Relaxed structures: F-43m InSb(110) on I-42d CuInSe2(110)

3 cells of InSb(110) on 2 of CuInSe2(110), with [1-1-2] along [1-10]; the film is strained by +2.7% and +2.4% in the plane and −1.7% along its normal. The learned potential PET-MAD placed the film on the substrate, for up to three pairs of terminations. DFT then relaxed up to 6 Å on each side of the interface, with the rest of the substrate held and the rest of the film rigid, and the same atoms of each slab alone.

The interface (22 Cu, 52 In, 30 Sb and 44 Se atoms), relaxed in r2SCAN+rVV10:
148
Lattice="4.7131 6.689 0 -9.4933 6.689 0 0 0 57.6" pbc="T T F"
Se -6.941 7.616 7.041
Se 0.162 7.616 7.041
Se -2.388 4.078 7.208
Se -4.778 10.767 7.208
In -9.012 6.515 7.912
In -1.908 6.515 7.912
Cu -6.826 9.763 7.929
Cu 0.277 9.763 7.929
Cu -6.184 6.815 9.15
Cu 0.919 6.815 9.15
Se -5.91 4.343 9.253
Se 1.193 4.343 9.253
In -1.187 3.265 9.354
In -3.577 9.954 9.354
Se -3.761 7.378 9.485
Se 3.342 7.378 9.485
Se -7.209 7.451 11.254
Se -0.106 7.451 11.254
In -4.744 3.377 11.377
In 2.359 3.377 11.377
Cu -2.399 6.683 11.36
Cu 4.705 6.683 11.36
Se -2.302 4.273 11.511
Se -4.692 10.962 11.511
Se -1.115 0.937 13.302
Se -3.506 7.626 13.302
Cu -1.195 3.345 13.425
In -5.942 6.689 13.425
In 1.161 6.689 13.425
Cu -3.585 10.034 13.425
Se 1.099 4.08 13.549
Se -1.291 10.769 13.549
Se -2.453 4.08 15.347
Se -4.843 10.769 15.347
In 0 0 15.471
Cu -4.747 3.344 15.471
Cu 2.357 3.344 15.471
In -2.39 6.689 15.471
Se -7.057 7.626 15.594
Se 0.046 7.626 15.594
Se -5.862 4.282 17.393
Se 1.241 4.282 17.393
In -1.195 3.345 17.516
Cu -5.942 6.689 17.516
Cu 1.161 6.689 17.516
In -3.585 10.034 17.516
Se -3.648 7.424 17.64
Se 3.455 7.424 17.64
Se -7.199 7.424 19.439
Se -0.096 7.424 19.439
Cu 0 0 19.562
In -4.747 3.344 19.562
In 2.357 3.344 19.562
Cu -2.39 6.689 19.562
Se -2.31 4.282 19.686
Se -4.701 10.971 19.686
Se -1.115 0.937 21.484
Se -3.506 7.626 21.484
Cu -1.195 3.345 21.608
In -5.942 6.689 21.608
In 1.161 6.689 21.608
Cu -3.585 10.034 21.608
Se 1.099 4.08 21.731
Se -1.291 10.769 21.731
Se -4.922 10.799 23.43
Cu -4.67 3.342 23.598
Se -2.365 4.003 23.596
In -2.362 6.603 23.602
Cu 2.292 3.353 23.713
In 4.68 6.702 23.663
Se -7.103 7.641 23.78
Se 0.043 7.632 23.783
In -3.403 9.949 25.346
Se -5.754 4.322 25.522
Se 1.27 4.38 25.644
Se -3.78 7.396 25.617
In -1.098 3.328 25.82
Cu -6.184 6.688 25.82
Cu 1.086 6.776 25.795
Se 3.449 7.408 25.889
Cu -8.954 6.464 27.147
Cu -2.454 6.784 27.485
Se -4.356 10.805 27.547
Se -0.191 7.55 27.695
Se -2.519 4.346 27.838
In -6.915 10.242 27.777
Se -7.056 7.634 27.858
In -0.479 10.161 27.972
In -4.079 7.208 29.462
In -8.608 6.174 29.902
Sb 2.838 5.07 30.117
In 0.404 6.519 30.108
Sb -6.042 4.96 30.204
Sb -2.002 5.042 30.392
Sb 0.747 1.405 32.105
Sb -4.134 8.235 32.199
In -6.478 9.845 32.25
In -1.612 2.981 32.268
Sb 0.607 8.274 32.291
In -1.789 9.817 32.285
Sb -6.463 4.877 34.477
Sb -1.727 4.877 34.477
Sb 3.008 4.877 34.477
In -8.832 6.508 34.477
In -4.097 6.508 34.477
In 0.638 6.508 34.477
Sb 0.652 1.533 36.747
In -1.718 3.164 36.746
Sb -4.106 8.222 36.747
Sb 0.629 8.222 36.747
In -6.476 9.853 36.746
In -1.741 9.853 36.746
Sb -6.463 4.877 39.017
Sb -1.727 4.877 39.017
Sb 3.008 4.877 39.017
In -8.832 6.508 39.016
In -4.097 6.508 39.016
In 0.638 6.508 39.016
Sb 0.652 1.533 41.286
In -1.718 3.164 41.286
Sb -4.106 8.222 41.286
Sb 0.629 8.222 41.286
In -6.476 9.853 41.286
In -1.741 9.853 41.286
Sb -6.463 4.877 43.556
Sb -1.727 4.877 43.556
Sb 3.008 4.877 43.556
In -8.832 6.508 43.555
In -4.097 6.508 43.555
In 0.638 6.508 43.555
Sb 0.652 1.533 45.826
In -1.718 3.164 45.825
Sb -4.106 8.222 45.826
Sb 0.629 8.222 45.826
In -6.476 9.853 45.825
In -1.741 9.853 45.825
Sb -6.456 4.924 48.075
Sb -1.72 4.924 48.075
Sb 3.015 4.924 48.075
In -8.825 6.545 48.142
In -4.09 6.545 48.142
In 0.646 6.545 48.142
In -1.705 2.693 49.778
In -6.463 9.382 49.778
In -1.728 9.382 49.778
Sb 0.664 1.353 50.578
Sb -4.094 8.042 50.578
Sb 0.641 8.043 50.578

The strained slab of F-43m InSb(110) alone (30 In and 30 Sb atoms), relaxed in r2SCAN+rVV10:
60
Lattice="4.7131 6.689 0 -9.4933 6.689 0 0 0 34.56" pbc="T T F"
Sb -6.461 4.715 6.845
Sb -1.725 4.715 6.845
Sb 3.011 4.715 6.845
In -4.094 6.056 7.653
In 0.642 6.056 7.653
In -4.116 12.745 7.653
In -1.708 3.235 9.277
In -6.466 9.924 9.276
In -1.731 9.924 9.277
Sb 0.661 1.604 9.361
Sb -4.097 8.293 9.36
Sb 0.638 8.293 9.361
Sb -6.455 4.894 11.604
Sb -1.72 4.894 11.604
Sb 3.016 4.894 11.604
In -8.825 6.526 11.603
In -4.09 6.526 11.603
In 0.646 6.526 11.603
Sb 0.659 1.55 13.874
In -1.711 3.181 13.873
Sb -4.099 8.239 13.874
Sb 0.637 8.239 13.874
In -6.468 9.87 13.873
In -1.733 9.87 13.873
Sb -6.455 4.894 16.143
Sb -1.72 4.894 16.143
Sb 3.016 4.894 16.143
In -8.825 6.526 16.143
In -4.09 6.526 16.143
In 0.646 6.526 16.143
Sb 0.659 1.55 18.413
In -1.711 3.181 18.412
Sb -4.099 8.239 18.413
Sb 0.637 8.239 18.413
In -6.468 9.87 18.412
In -1.733 9.87 18.412
Sb -6.455 4.894 20.683
Sb -1.72 4.894 20.683
Sb 3.016 4.894 20.683
In -8.825 6.526 20.682
In -4.09 6.526 20.682
In 0.646 6.526 20.682
Sb 0.659 1.55 22.953
In -1.711 3.181 22.952
Sb -4.099 8.239 22.953
Sb 0.637 8.239 22.953
In -6.468 9.87 22.952
In -1.733 9.87 22.952
Sb -6.448 4.941 25.201
Sb -1.713 4.941 25.201
Sb 3.023 4.941 25.201
In -8.818 6.562 25.269
In -4.082 6.562 25.269
In 0.653 6.562 25.269
In -1.698 2.71 26.904
In -6.456 9.399 26.904
In -1.72 9.399 26.904
Sb 0.671 1.371 27.705
Sb -4.087 8.06 27.705
Sb 0.649 8.06 27.705
